Relaxed point defects in Cd3SSeTe (P3m1)

Each is one defect in a periodic cell, named by the atoms that it adds and removes. Nearby atoms may have rearranged, and its site needn't be the most stable one. Unless it was free, the lattice is the bulk crystal's, which may come from another functional.

One S vacancy (Cd27S8Se9Te9, charge +2), relaxed in r2SCAN+rVV10:
53
Lattice="-13.0455 0 0 -6.5227 -11.2977 0 -6.5227 3.7659 10.6815" pbc="T T T"
Cd -13.043 -7.552 0.031
S -17.345 -7.494 2.495
S -13.046 -7.536 2.537
S -8.75 -7.493 2.491
S -15.222 -3.83 2.497
S -10.871 -3.832 2.496
S -6.523 -3.754 2.504
S -8.649 0.035 2.49
S -4.397 0.034 2.49
Cd -17.407 -5.014 3.194
Cd -8.685 -5.013 3.192
Cd -6.524 -1.25 3.187
Cd -15.189 -8.767 3.262
Cd -10.904 -8.768 3.262
Cd -13.048 -5.068 3.257
Cd -19.572 -8.095 3.43
Cd -15.821 -1.604 3.434
Cd -10.267 -1.608 3.432
Se -17.438 -4.998 5.828
Se -8.646 -5 5.826
Se -6.518 -1.301 5.823
Se -19.565 -8.802 5.898
Se -15.18 -8.763 5.877
Se -10.906 -8.764 5.878
Se -13.043 -5.063 5.872
Se -15.211 -1.256 5.902
Se -10.866 -1.257 5.904
Cd -15.281 -6.24 6.686
Cd -10.804 -6.24 6.683
Cd -13.038 -2.579 6.683
Cd -6.52 1.181 6.692
Cd -15.273 1.28 6.681
Cd -10.81 1.278 6.679
Cd -19.564 -6.271 6.796
Cd -17.41 -2.526 6.793
Cd -8.666 -2.53 6.794
Te -23.806 -6.182 9.497
Te -15.317 -6.191 9.5
Te -13.045 -2.443 9.475
Te -19.572 1.082 9.506
Te -15.208 1.256 9.475
Te -10.89 1.251 9.473
Te -19.564 -6.279 9.57
Te -21.729 -2.53 9.567
Te -17.404 -2.529 9.567
Cd -13.035 -7.56 9.82
Cd -15.162 -3.694 10.654
Cd -10.926 -3.688 10.659
Cd -17.313 -0.014 10.658
Cd -13.049 0.034 10.675
Cd -8.784 -0.015 10.66
Cd -15.205 3.714 10.65
Cd -10.878 3.709 10.651

One S vacancy (Cd27S8Se9Te9, charge -2), relaxed in r2SCAN+rVV10:
53
Lattice="-13.0455 0 0 -6.5227 -11.2977 0 -6.5227 3.7659 10.6815" pbc="T T T"
Cd -6.518 -3.771 0.001
Cd -8.737 -0.009 0.025
Cd -4.31 -0.008 0.026
Cd -19.565 -10.83 0.89
S -13.047 -7.641 2.472
S -17.306 -7.482 2.504
S -8.79 -7.483 2.504
S -15.198 -3.874 2.465
S -10.885 -3.873 2.465
S -6.522 -3.698 2.534
S -8.831 -0.09 2.542
S -4.224 -0.089 2.541
Cd -19.57 -8.876 2.822
Cd -15.23 -8.896 3.184
Cd -10.866 -8.899 3.184
Cd -13.042 -5.14 3.164
Cd -17.394 -5.002 3.172
Cd -8.691 -5.004 3.175
Cd -14.434 -1.452 3.185
Cd -11.619 -1.441 3.181
Cd -6.525 -1.112 3.167
Se -19.567 -8.823 5.593
Se -17.4 -5.015 5.841
Se -13.043 -5.016 5.842
Se -8.685 -5.014 5.842
Se -15.207 -1.261 5.779
Se -10.88 -1.262 5.784
Se -15.209 -8.78 5.865
Se -10.879 -8.781 5.864
Se -6.522 -1.118 5.867
Cd -19.565 -6.362 6.627
Cd -17.414 -2.477 6.641
Cd -8.671 -2.477 6.647
Cd -15.176 1.259 6.649
Cd -10.912 1.259 6.65
Cd -15.223 -6.269 6.774
Cd -10.861 -6.269 6.772
Cd -13.045 -2.49 6.761
Cd -6.521 1.352 6.953
Te -19.571 -6.353 9.466
Te -21.706 -2.461 9.468
Te -17.435 -2.458 9.464
Te -15.217 1.239 9.477
Te -10.866 1.239 9.479
Te -24.002 -6.331 9.579
Te -15.134 -6.327 9.583
Te -13.045 -2.55 9.58
Te -19.565 1.683 9.775
Cd -19.568 -3.829 10.613
Cd -21.634 0.064 10.618
Cd -17.494 0.065 10.618
Cd -23.831 -3.802 10.657
Cd -15.308 -3.796 10.657

One S vacancy (Cd27S8Se9Te9, charge -1, atomic moments summing to 0.5 μB), loosely relaxed in r2SCAN+rVV10:
53
Lattice="-13.0455 0 0 -6.5227 -11.2977 0 -6.5227 3.7659 10.6815" pbc="T T T"
Cd -6.519 -3.784 0.004
Cd -13.063 0.146 1.072
S -13.044 -7.562 2.475
S -17.337 -7.499 2.489
S -8.752 -7.501 2.489
S -15.205 -3.801 2.464
S -10.886 -3.803 2.461
S -6.523 -3.74 2.542
S -8.741 -0.025 2.49
S -4.296 -0.028 2.496
Cd -19.564 -8.872 2.888
Cd -15.01 -1.247 3.027
Cd -11.001 -1.279 3.066
Cd -15.217 -8.8 3.215
Cd -10.874 -8.807 3.213
Cd -17.369 -5.018 3.2
Cd -13.053 -5.05 3.203
Cd -8.715 -5.021 3.203
Cd -6.514 -1.205 3.208
Se -19.569 -8.812 5.622
Se -15.189 -1.242 5.712
Se -10.906 -1.241 5.736
Se -15.206 -8.776 5.882
Se -10.881 -8.777 5.881
Se -17.356 -5.037 5.866
Se -13.043 -5.042 5.872
Se -8.737 -5.036 5.868
Se -6.523 -1.158 5.877
Cd -19.568 -6.328 6.606
Cd -17.38 -2.489 6.624
Cd -8.704 -2.49 6.634
Cd -15.181 1.256 6.649
Cd -13.056 -2.509 6.701
Cd -10.909 1.269 6.653
Cd -15.195 -6.291 6.875
Cd -10.894 -6.294 6.88
Cd -6.518 1.326 6.927
Te -19.569 -6.306 9.439
Te -17.405 -2.496 9.449
Te -21.733 -2.501 9.455
Te -13.042 -2.533 9.521
Te -15.212 1.226 9.473
Te -10.873 1.229 9.476
Te -24.104 -6.398 9.703
Te -15.046 -6.384 9.7
Te -19.568 1.582 9.746
Cd -21.769 -7.53 10.617
Cd -17.371 -7.53 10.627
Cd -23.868 -3.822 10.63
Cd -19.565 -3.797 10.618
Cd -15.266 -3.808 10.63
Cd -21.662 0.015 10.602
Cd -17.47 0.019 10.594

One Se vacancy (Cd27S9Se8Te9, charge -2), relaxed in r2SCAN+rVV10:
53
Lattice="-13.0455 0 0 -6.5227 -11.2977 0 -6.5227 3.7659 10.6815" pbc="T T T"
Cd -6.528 -3.735 0.027
Cd -19.571 -11.154 0.185
S -13.046 -7.589 2.461
S -17.307 -7.478 2.502
S -8.783 -7.478 2.503
S -15.171 -3.695 2.522
S -10.923 -3.695 2.521
S -8.683 0.017 2.473
S -4.364 0.018 2.473
S -6.525 -3.778 2.563
S -13.046 0.253 2.701
Cd -13.047 -5.061 3.189
Cd -17.325 -4.997 3.236
Cd -8.769 -4.997 3.236
Cd -6.523 -1.253 3.211
Cd -15.181 -1.167 3.242
Cd -10.912 -1.167 3.239
Cd -15.216 -8.783 3.3
Cd -10.876 -8.781 3.302
Cd -19.568 -8.37 3.724
Se -15.452 -8.954 5.947
Se -10.637 -8.952 5.947
Se -13.047 -5.157 5.853
Se -17.394 -5.046 5.882
Se -8.701 -5.049 5.882
Se -10.875 -1.254 5.883
Se -15.21 -1.247 5.885
Se -6.522 -1.211 5.87
Cd -19.567 -6.762 5.977
Cd -15.263 -6.411 6.699
Cd -10.833 -6.412 6.702
Cd -13.045 -2.6 6.653
Cd -17.392 -2.524 6.707
Cd -8.691 -2.529 6.707
Cd -14.428 1.282 6.688
Cd -11.629 1.276 6.692
Cd -6.519 1.344 6.709
Te -19.571 -6.36 9.12
Te -23.902 -6.282 9.55
Te -15.24 -6.283 9.547
Te -21.691 -2.5 9.53
Te -17.44 -2.501 9.531
Te -13.044 -2.499 9.505
Te -15.24 1.231 9.497
Te -10.854 1.229 9.507
Te -19.566 1.41 9.564
Cd -21.628 -7.525 10.607
Cd -17.513 -7.523 10.608
Cd -19.565 -3.981 10.576
Cd -23.897 -3.751 10.671
Cd -15.233 -3.753 10.671
Cd -21.7 0.026 10.67
Cd -17.432 0.026 10.669

One Se vacancy (Cd27S9Se8Te9, charge +1, atomic moments summing to 0.5 μB), relaxed in r2SCAN+rVV10:
53
Lattice="-13.0455 0 0 -6.5227 -11.2977 0 -6.5227 3.7659 10.6815" pbc="T T T"
Cd -15.288 -11.272 0.021
Cd -10.801 -11.27 0.018
Cd -17.322 -7.5 0.004
Cd -13.043 -7.532 0.014
Cd -8.765 -7.497 0.006
Cd -6.523 -3.856 0.017
Cd -15.208 -3.78 0.021
Cd -10.89 -3.781 0.019
Cd -13.045 -0.08 0.009
S -17.375 -7.52 2.539
S -13.045 -7.526 2.524
S -8.714 -7.519 2.541
S -15.211 -3.768 2.529
S -10.882 -3.769 2.529
S -6.523 -3.748 2.523
S -13.047 -0.013 2.543
S -8.689 -0.006 2.527
S -4.358 -0.004 2.525
Cd -19.567 -8.782 2.673
Cd -15.201 -8.808 3.141
Cd -10.889 -8.807 3.141
Cd -17.403 -4.995 3.135
Cd -8.688 -4.993 3.135
Cd -15.248 -1.262 3.142
Cd -10.846 -1.264 3.141
Cd -13.047 -5.027 3.194
Cd -6.523 -1.253 3.196
Se -15.205 -8.727 5.809
Se -10.874 -8.729 5.809
Se -17.347 -5.034 5.801
Se -13.044 -5.021 5.843
Se -8.745 -5.026 5.801
Se -15.182 -1.293 5.806
Se -10.909 -1.287 5.806
Se -6.521 -1.241 5.847
Cd -17.377 -2.525 6.661
Cd -8.713 -2.517 6.662
Cd -6.516 1.291 6.663
Cd -15.188 -6.251 6.777
Cd -10.9 -6.251 6.775
Cd -13.043 -2.554 6.769
Cd -19.569 -5.654 6.941
Cd -15.762 0.937 6.947
Cd -10.321 0.943 6.944
Te -21.714 -2.495 9.478
Te -17.42 -2.496 9.477
Te -19.571 1.228 9.478
Te -23.955 -6.256 9.555
Te -19.569 -6.322 9.588
Te -15.182 -6.253 9.556
Te -13.044 -2.564 9.55
Te -15.193 1.265 9.598
Te -10.903 1.268 9.593

One Se vacancy (Cd27S9Se8Te9, charge -1, atomic moments summing to 0.5 μB), relaxed in r2SCAN+rVV10:
53
Lattice="-13.0455 0 0 -6.5227 -11.2977 0 -6.5227 3.7659 10.6815" pbc="T T T"
Cd -17.421 -7.526 0.049
Cd -8.669 -7.527 0.048
Cd -6.528 -3.717 0.001
Cd -19.569 -11.155 0.169
S -13.045 -7.582 2.463
S -6.524 -3.758 2.533
S -15.198 -3.711 2.491
S -10.895 -3.711 2.488
S -8.685 0.013 2.468
S -4.36 0.014 2.468
S -17.383 -7.508 2.578
S -8.708 -7.507 2.577
S -13.045 0.217 2.699
Cd -17.349 -4.988 3.234
Cd -13.046 -5.045 3.168
Cd -8.744 -4.988 3.232
Cd -15.199 -1.194 3.228
Cd -10.892 -1.194 3.224
Cd -6.522 -1.246 3.217
Cd -15.22 -8.787 3.276
Cd -10.871 -8.787 3.277
Cd -19.568 -8.528 3.736
Se -13.046 -5.131 5.834
Se -15.422 -8.92 5.927
Se -10.664 -8.919 5.927
Se -17.436 -5.074 5.88
Se -8.66 -5.074 5.879
Se -15.198 -1.227 5.878
Se -10.889 -1.233 5.876
Se -6.522 -1.227 5.88
Cd -19.57 -6.801 6.196
Cd -11.492 1.344 6.61
Cd -14.573 1.352 6.604
Cd -15.26 -6.375 6.705
Cd -10.834 -6.376 6.707
Cd -13.045 -2.595 6.669
Cd -17.387 -2.531 6.727
Cd -8.698 -2.533 6.73
Cd -6.517 1.317 6.729
Te -19.57 -6.347 9.172
Te -10.88 1.25 9.434
Te -15.213 1.254 9.424
Te -15.233 -6.267 9.549
Te -13.045 -2.489 9.516
Te -23.905 -6.267 9.551
Te -21.735 -2.521 9.554
Te -17.401 -2.521 9.552
Te -19.569 1.402 9.57
Cd -21.651 -7.532 10.606
Cd -17.486 -7.531 10.606
Cd -19.567 -3.931 10.584
Cd -17.406 0.028 10.624
Cd -8.682 0.027 10.628

One Te vacancy (Cd27S9Se9Te8, charge +2), relaxed in r2SCAN+rVV10:
53
Lattice="-13.0455 0 0 -6.5227 -11.2977 0 -6.5227 3.7659 10.6815" pbc="T T T"
Cd -19.529 -11.267 0.085
Cd -15.262 -11.265 0.083
Cd -17.39 -7.584 0.073
Cd -10.875 -10.882 0.168
Cd -14.841 -3.985 0.167
Cd -6.901 -3.982 0.167
S -13.024 -7.529 2.46
S -8.712 -7.53 2.462
S -10.87 -3.788 2.461
S -17.391 -7.563 2.569
S -15.22 -3.773 2.581
S -6.518 -3.772 2.581
S -13.024 0.006 2.578
S -8.717 0.006 2.576
S -4.347 -0.016 2.581
Cd -19.619 -8.762 3.189
Cd -15.161 -8.763 3.187
Cd -10.867 -8.758 3.244
Cd -17.391 -5.071 3.206
Cd -13.003 -5.054 3.242
Cd -8.734 -5.053 3.24
Cd -10.871 -1.328 3.199
Cd -15.184 -1.249 3.208
Cd -6.556 -1.248 3.207
Se -15.169 -8.757 5.848
Se -17.392 -4.99 5.84
Se -15.238 -1.269 5.843
Se -6.502 -1.267 5.843
Se -19.61 -8.76 5.85
Se -10.868 -8.786 5.874
Se -13.035 -5.031 5.874
Se -8.704 -5.03 5.872
Se -10.871 -1.313 5.862
Cd -10.865 1.252 6.09
Cd -10.868 -6.288 6.731
Cd -19.54 -6.24 6.671
Cd -15.244 -6.239 6.676
Cd -17.393 -2.509 6.749
Cd -13.093 -2.52 6.683
Cd -8.647 -2.518 6.679
Cd -15.235 1.21 6.681
Cd -6.5 1.21 6.684
Te -19.6 -6.353 9.487
Te -15.193 -6.354 9.491
Te -23.92 -6.278 9.529
Te -21.816 -2.507 9.495
Te -17.391 -2.496 9.536
Te -12.965 -2.507 9.497
Te -19.623 1.334 9.497
Te -15.168 1.335 9.495
Cd -19.589 -3.792 10.607
Cd -15.193 -3.793 10.608
Cd -17.397 0.054 10.606

One Te vacancy (Cd27S9Se9Te8, charge -2), relaxed in r2SCAN+rVV10:
53
Lattice="-13.0455 0 0 -6.5227 -11.2977 0 -6.5227 3.7659 10.6815" pbc="T T T"
Cd -5.781 -3.537 0.024
Cd -2.924 -3.539 0.016
S -4.347 -0.039 2.27
S -17.393 -7.525 2.487
S -12.997 -7.522 2.499
S -8.741 -7.522 2.501
S -15.224 -3.752 2.526
S -10.872 -3.712 2.52
S -6.52 -3.75 2.532
S -13.061 -0.001 2.523
S -8.683 0.001 2.521
Cd -10.869 -8.946 3.162
Cd -19.59 -8.777 3.179
Cd -15.195 -8.775 3.177
Cd -17.393 -5.005 3.239
Cd -13.057 -5 3.185
Cd -8.687 -4.999 3.184
Cd -15.325 -1.219 3.194
Cd -6.419 -1.214 3.189
Cd -10.872 -1.202 3.289
Se -19.611 -8.733 5.815
Se -15.167 -8.729 5.813
Se -10.868 -8.811 5.865
Se -17.391 -5.049 5.901
Se -13.02 -4.948 5.868
Se -8.715 -4.949 5.867
Se -15.204 -1.223 5.867
Se -6.533 -1.219 5.864
Se -10.868 -1.043 5.952
Cd -10.866 -6.281 6.699
Cd -17.394 -2.509 6.687
Cd -19.625 -6.261 6.809
Cd -15.153 -6.259 6.814
Cd -12.989 -2.436 6.786
Cd -8.745 -2.436 6.78
Cd -15.192 1.286 6.817
Cd -6.542 1.289 6.819
Cd -10.862 1.504 7.029
Te -23.922 -6.364 9.532
Te -17.387 -2.488 9.516
Cd -10.878 2.637 9.527
Te -19.396 -6.433 9.611
Te -15.402 -6.433 9.611
Te -21.743 -2.376 9.606
Te -13.03 -2.379 9.612
Te -19.832 1.114 9.649
Te -14.958 1.116 9.649
Cd -19.556 -3.835 10.641
Cd -15.215 -3.838 10.642
Cd -10.861 -3.804 10.611
Cd -17.396 0.069 10.646
Cd -15.162 3.703 10.656
Cd -6.591 3.701 10.659

One Cd vacancy (Cd26S9Se9Te9, charge -2), loosely relaxed in r2SCAN+rVV10:
53
Lattice="-13.0455 0 0 -6.5227 -11.2977 0 -6.5227 3.7659 10.6815" pbc="T T T"
S -13.048 -0.001 2.308
S -17.399 -7.543 2.483
S -13.049 -7.53 2.501
S -8.7 -7.542 2.485
S -15.215 -3.756 2.482
S -10.884 -3.758 2.482
S -6.526 -3.762 2.536
S -8.709 -0.001 2.486
S -4.345 -0.001 2.486
Cd -19.573 -8.913 3.136
Cd -15.116 -1.198 3.14
Cd -10.98 -1.199 3.14
Cd -15.234 -8.797 3.221
Cd -10.866 -8.798 3.221
Cd -17.366 -5.04 3.169
Cd -13.05 -5.01 3.227
Cd -8.731 -5.039 3.172
Cd -6.527 -1.224 3.193
Se -19.57 -8.781 5.814
Se -17.382 -5.023 5.834
Se -8.718 -5.023 5.837
Se -15.223 -1.259 5.819
Se -10.873 -1.259 5.819
Se -15.197 -8.772 5.872
Se -10.898 -8.773 5.872
Se -13.049 -5.058 5.879
Se -6.526 -1.207 5.86
Cd -19.572 -6.27 6.697
Cd -17.406 -2.51 6.711
Cd -13.048 -2.535 6.72
Cd -8.69 -2.51 6.714
Cd -15.233 1.259 6.713
Cd -10.86 1.259 6.712
Cd -15.254 -6.27 6.904
Cd -10.845 -6.272 6.907
Cd -6.524 1.25 6.95
Te -19.577 -6.287 9.513
Te -21.762 -2.478 9.529
Te -17.383 -2.482 9.526
Te -13.048 -2.539 9.538
Te -15.22 1.24 9.53
Te -10.874 1.245 9.529
Te -24.185 -6.45 9.653
Te -14.969 -6.441 9.65
Te -19.568 1.651 9.688
Cd -21.85 -7.48 10.606
Cd -17.3 -7.475 10.606
Cd -23.896 -3.92 10.602
Cd -15.244 -3.914 10.606
Cd -19.572 -3.761 10.643
Cd -21.597 0.086 10.601
Cd -17.541 0.08 10.601
Cd -13.045 -0.026 10.679

One interstitial S atom (Cd27S10Se9Te9, charge -2), relaxed in r2SCAN+rVV10:
55
Lattice="-13.0455 0 0 -6.5227 -11.2977 0 -6.5227 3.7659 10.6815" pbc="T T T"
Cd -4.372 0.004 0.043
Cd -15.336 -11.147 0.092
Cd -4.499 -7.611 0.062
Cd -10.816 -3.759 0.062
Cd -13.091 -7.532 0.218
S -18.4 -10.513 1.955
S -15.551 -3.88 2.432
S -8.662 -7.586 2.526
S -10.641 -3.772 2.542
S -6.543 -3.706 2.488
S -17.354 -7.402 2.578
S -8.513 0.109 2.589
S -4.358 0.073 2.56
S -13.044 -7.326 2.69
Cd -15.186 -8.671 3.227
Cd -10.932 -8.685 3.213
Cd -8.608 -5.086 3.155
Cd -6.482 -1.233 3.248
Cd -19.53 -8.764 3.251
Cd -17.565 -5.029 3.314
Cd -13.105 -4.45 3.266
Cd -10.762 -1.151 3.256
Cd -15.603 -1.465 3.44
S -13.184 -1.87 3.639
Se -8.581 -5.032 5.802
Se -19.619 -8.863 5.892
Se -10.917 -8.762 5.854
Se -15.223 -8.743 5.894
Se -13.077 -5.016 5.882
Se -6.528 -1.243 5.907
Se -17.442 -5.036 5.971
Se -10.651 -1.229 5.977
Se -15.545 -1.228 6.144
Cd -13.092 -2.345 6.233
Cd -10.827 -6.201 6.549
Cd -10.851 1.257 6.723
Cd -19.575 -6.376 6.803
Cd -15.215 -6.251 6.786
Cd -8.605 -2.587 6.838
Cd -15.325 1.285 6.829
Cd -6.547 1.272 6.781
Cd -17.586 -2.595 6.997
Te -23.897 -6.227 9.292
Te -13.022 -2.492 9.315
Te -10.941 1.298 9.517
Te -15.207 -6.306 9.6
Te -19.586 -6.235 9.608
Te -21.777 -2.625 9.621
Te -19.601 1.164 9.598
Te -15.225 1.381 9.623
Te -17.405 -2.566 9.757
Cd -13.085 -0.082 10.642
Cd -8.83 -0.071 10.634
Cd -19.491 3.713 10.619
Cd -15.066 -3.755 10.671

One interstitial S atom (Cd27S10Se9Te9, charge -1, atomic moments summing to 0.7 μB), relaxed in r2SCAN+rVV10:
55
Lattice="-13.0455 0 0 -6.5227 -11.2977 0 -6.5227 3.7659 10.6815" pbc="T T T"
Cd -10.849 -11.281 0.033
Cd -2.253 -3.766 0.02
Cd -10.821 -3.747 0.037
Cd -15.233 -11.221 0.06
Cd -13.076 -7.514 0.192
S -12.295 0.43 2.29
S -8.669 -7.573 2.517
S -17.38 -7.538 2.502
S -15.535 -3.967 2.502
S -10.646 -3.819 2.535
S -6.53 -3.74 2.497
S -8.524 0.097 2.566
S -4.382 0.082 2.552
S -13.039 -7.338 2.674
Cd -15.169 -8.687 3.247
Cd -10.915 -8.681 3.247
Cd -8.593 -5.1 3.205
Cd -13.083 -4.595 3.209
Cd -6.476 -1.255 3.25
Cd -19.548 -8.703 3.293
Cd -17.586 -5.148 3.29
Cd -10.56 -1.314 3.302
S -13.22 -1.832 3.387
Cd -15.686 -1.52 3.417
Se -19.614 -8.811 5.925
Se -15.206 -8.717 5.899
Se -10.932 -8.717 5.89
Se -17.449 -5.041 5.939
Se -8.64 -5.015 5.854
Se -13.072 -4.945 5.852
Se -6.536 -1.239 5.905
Se -10.69 -1.183 5.962
Cd -13.104 -2.286 6.119
Se -15.525 -1.2 6.079
Cd -10.88 -6.174 6.656
Cd -10.845 1.32 6.749
Cd -19.596 -6.32 6.824
Cd -15.208 -6.209 6.767
Cd -8.634 -2.555 6.843
Cd -15.322 1.319 6.805
Cd -6.547 1.266 6.799
Cd -17.562 -2.595 6.955
Te -13.042 -2.476 9.247
Te -23.85 -6.2 9.434
Te -10.915 1.296 9.547
Te -15.187 -6.261 9.578
Te -19.547 -6.216 9.616
Te -21.739 -2.534 9.623
Te -19.581 1.234 9.615
Te -15.2 1.332 9.598
Te -17.398 -2.549 9.723
Cd -25.994 -7.502 10.611
Cd -13.055 -0.109 10.648
Cd -15.059 -3.714 10.664
Cd -11.003 -3.711 10.655

One interstitial Se atom (Cd27S9Se10Te9, charge -2), loosely relaxed in r2SCAN+rVV10:
55
Lattice="-13.0455 0 0 -6.5227 -11.2977 0 -6.5227 3.7659 10.6815" pbc="T T T"
Cd -8.563 -7.556 0.043
Cd -15.261 -3.874 0.045
Cd -4.338 -0.114 0.025
Cd -10.837 -3.711 0.097
Cd -13.146 -7.582 0.23
Cd -17.697 -7.912 0.273
S -18.332 -10.137 1.556
S -6.515 -3.737 2.496
S -4.468 -0.025 2.541
S -8.61 0.102 2.53
S -8.66 -7.563 2.583
S -15.27 -3.766 2.562
S -10.831 -3.7 2.612
S -13.045 -7.497 2.728
S -17.36 -7.299 2.789
Cd -10.851 -8.809 3.175
Cd -8.666 -5.015 3.154
Cd -13.049 -4.924 3.239
Cd -10.824 -1.084 3.181
Cd -15.299 -8.696 3.306
Cd -6.613 -1.28 3.274
Cd -19.576 -8.952 3.359
Cd -17.411 -4.894 3.372
Cd -15.644 -1.422 3.538
Se -13.263 -0.598 3.937
Se -10.874 -8.882 5.805
Se -8.559 -4.983 5.781
Se -13.046 -4.872 5.864
Se -6.608 -1.299 5.945
Se -19.593 -8.805 6.022
Se -15.196 -8.726 5.965
Se -17.446 -4.983 6.023
Se -10.562 -1.279 5.97
Cd -13.068 -2.188 6.227
Cd -10.811 -6.279 6.268
Se -15.641 -1.364 6.263
Cd -15.192 -6.177 6.748
Cd -10.834 1.211 6.739
Cd -19.579 -6.328 6.843
Cd -15.259 1.18 6.832
Cd -6.531 1.217 6.763
Cd -17.713 -2.615 7.146
Cd -8.634 -2.633 7.054
Te -23.734 -6.252 8.982
Te -12.986 -2.64 9.356
Te -15.249 -6.304 9.559
Te -19.594 1.177 9.586
Te -10.886 1.172 9.552
Te -19.535 -6.276 9.65
Te -15.171 1.283 9.66
Te -21.923 -2.702 9.83
Te -17.45 -2.555 9.897
Cd -12.853 -7.473 10.288
Cd -21.864 -7.426 10.674
Cd -13.036 -0.225 10.653

One interstitial Se atom (Cd27S9Se10Te9, charge -1, atomic moments summing to 0.7 μB), loosely relaxed in r2SCAN+rVV10:
55
Lattice="-13.0455 0 0 -6.5227 -11.2977 0 -6.5227 3.7659 10.6815" pbc="T T T"
Cd -15.282 -3.858 0.018
Cd -6.538 -3.84 0.018
Cd -4.384 -0.075 0.032
Cd -8.672 -7.545 0.064
Cd -10.854 -3.703 0.076
Cd -8.812 0.023 0.063
Cd -17.483 -7.82 0.192
Cd -13.104 -7.555 0.177
S -18.359 -10.392 1.68
S -15.266 -3.837 2.537
S -6.524 -3.747 2.537
S -8.693 -7.53 2.589
S -10.868 -3.716 2.594
S -8.638 0.012 2.589
S -4.466 -0.019 2.551
S -13.039 -7.525 2.682
S -17.317 -7.379 2.682
Cd -10.856 -8.819 3.242
Cd -13.047 -4.977 3.245
Cd -8.687 -5 3.189
Cd -10.903 -1.184 3.245
Cd -19.553 -8.762 3.28
Cd -15.243 -8.785 3.295
Cd -17.426 -4.959 3.324
Cd -6.583 -1.28 3.295
Cd -15.606 -1.472 3.372
Se -13.398 -0.274 3.772
Se -8.588 -4.959 5.813
Se -10.839 -8.854 5.872
Se -15.215 -8.794 5.946
Se -13.055 -4.982 5.876
Se -6.533 -1.273 5.95
Se -19.563 -8.706 5.969
Se -17.419 -4.995 5.969
Se -10.762 -1.297 5.967
Se -15.385 -1.382 6.124
Cd -10.789 -6.26 6.42
Cd -15.223 -6.263 6.735
Cd -13.025 -2.454 6.741
Cd -15.167 1.186 6.738
Cd -10.898 1.225 6.727
Cd -6.51 1.241 6.778
Cd -19.569 -6.254 6.874
Cd -8.655 -2.537 6.909
Cd -17.528 -2.57 7
Te -23.787 -6.265 9.157
Te -15.302 -6.27 9.547
Te -10.895 1.212 9.541
Te -12.992 -2.596 9.59
Te -19.614 1.195 9.588
Te -15.207 1.271 9.576
Te -19.602 -6.274 9.667
Te -21.836 -2.64 9.693
Te -17.448 -2.509 9.769
Cd -12.982 -7.48 10.351

One interstitial Te atom (Cd27S9Se9Te10, charge -2), loosely relaxed in r2SCAN+rVV10:
55
Lattice="-13.0455 0 0 -6.5227 -11.2977 0 -6.5227 3.7659 10.6815" pbc="T T T"
Cd -13.128 -0.191 0.016
Cd -10.947 -3.731 0.073
Cd -8.672 -0.019 0.123
Cd -15.426 -4.248 0.266
S -16.202 -6.314 1.696
S -8.834 -7.492 2.505
S -12.872 -7.327 2.461
S -6.484 -3.917 2.507
S -13.472 -0.165 2.496
S -4.433 0.052 2.456
Te -17.495 -9.294 2.551
S -10.846 -3.539 2.578
S -8.384 -0.118 2.578
S -15.11 -3.489 2.754
Cd -8.77 -4.956 3.117
Cd -6.404 -1.446 3.11
Cd -10.898 -0.835 3.128
Cd -10.945 -8.795 3.197
Cd -15.021 -8.41 3.234
Cd -12.992 -4.807 3.235
Cd -17.275 -4.861 3.347
Cd -20.063 -8.998 3.374
Cd -15.504 -1.153 3.448
Se -8.73 -5.127 5.738
Se -10.908 -8.913 5.846
Se -10.896 -1.253 5.76
Se -6.396 -1.286 5.767
Se -15.136 -8.807 5.899
Se -17.429 -5.086 5.946
Se -13.019 -5.051 5.878
Se -19.666 -8.851 6.005
Se -15.249 -1.278 6.07
Cd -8.636 -2.54 6.353
Cd -10.871 -6.397 6.68
Cd -15.193 -6.308 6.733
Cd -13.002 -2.539 6.742
Cd -10.845 1.235 6.67
Cd -19.648 -6.319 6.768
Cd -17.42 -2.583 6.856
Cd -6.524 1.146 6.865
Cd -15.298 1.219 6.919
Te -21.769 -2.66 9.073
Te -23.952 -6.544 9.436
Te -15.234 -6.337 9.516
Te -10.793 1.12 9.527
Te -19.572 -6.282 9.567
Te -12.988 -2.662 9.552
Te -17.393 -2.511 9.637
Te -19.788 1.01 9.652
Te -15.21 1.2 9.686
Cd -23.832 -4.006 10.639
Cd -19.716 -3.697 10.608
Cd -10.884 3.643 10.624
Cd -15.214 -3.849 10.671
Cd -12.982 -0.134 10.657

Cd in place of one S atom (Cd28S8Se9Te9, charge -2), relaxed in r2SCAN+rVV10:
54
Lattice="-13.0455 0 0 -6.5227 -11.2977 0 -6.5227 3.7659 10.6815" pbc="T T T"
Cd -13.172 -7.566 0.007
Cd -6.513 -3.759 0
Cd -18.867 -10.972 0.812
Cd -10.731 -1.378 2.44
S -17.329 -7.492 2.468
S -13.085 -7.54 2.529
S -8.826 -7.494 2.459
S -10.834 -3.988 2.458
S -15.251 -3.791 2.478
S -6.489 -3.774 2.532
S -4.379 -0.026 2.474
S -8.493 0.069 2.467
Cd -19.659 -8.85 2.663
Cd -15.232 -8.773 3.25
Cd -10.912 -8.815 3.199
Cd -17.358 -5.061 3.196
Cd -8.656 -5.065 3.194
Cd -13.076 -5.018 3.201
Cd -6.484 -1.269 3.229
Cd -15.445 -1.373 3.432
Cd -13.044 -0.236 3.486
Se -19.645 -8.818 5.621
Se -11.036 -1.215 5.551
Se -8.689 -4.981 5.842
Se -15.271 -8.785 5.906
Se -10.927 -8.827 5.854
Se -17.395 -5.082 5.862
Se -13.11 -5.025 5.859
Se -6.631 -1.21 5.883
Se -15.48 -1.363 6.121
Cd -19.594 -6.375 6.638
Cd -10.886 -6.281 6.617
Cd -8.892 -2.426 6.603
Cd -10.987 1.232 6.631
Cd -13.109 -2.478 6.67
Cd -15.218 1.233 6.688
Cd -17.666 -2.641 6.841
Cd -15.246 -6.301 6.917
Cd -6.587 1.271 6.9
Te -19.358 -6.26 9.448
Te -23.744 -6.192 9.415
Te -21.722 -2.373 9.438
Te -13.074 -2.507 9.514
Te -10.871 1.244 9.457
Te -15.218 1.284 9.533
Te -17.488 -2.537 9.6
Te -14.841 -6.387 9.691
Te -19.506 1.63 9.678
Cd -17.158 -7.531 10.621
Cd -21.569 -7.449 10.613
Cd -15.283 -3.844 10.604
Cd -10.815 -3.698 10.621
Cd -17.477 0.023 10.608
Cd -8.572 0.14 10.626
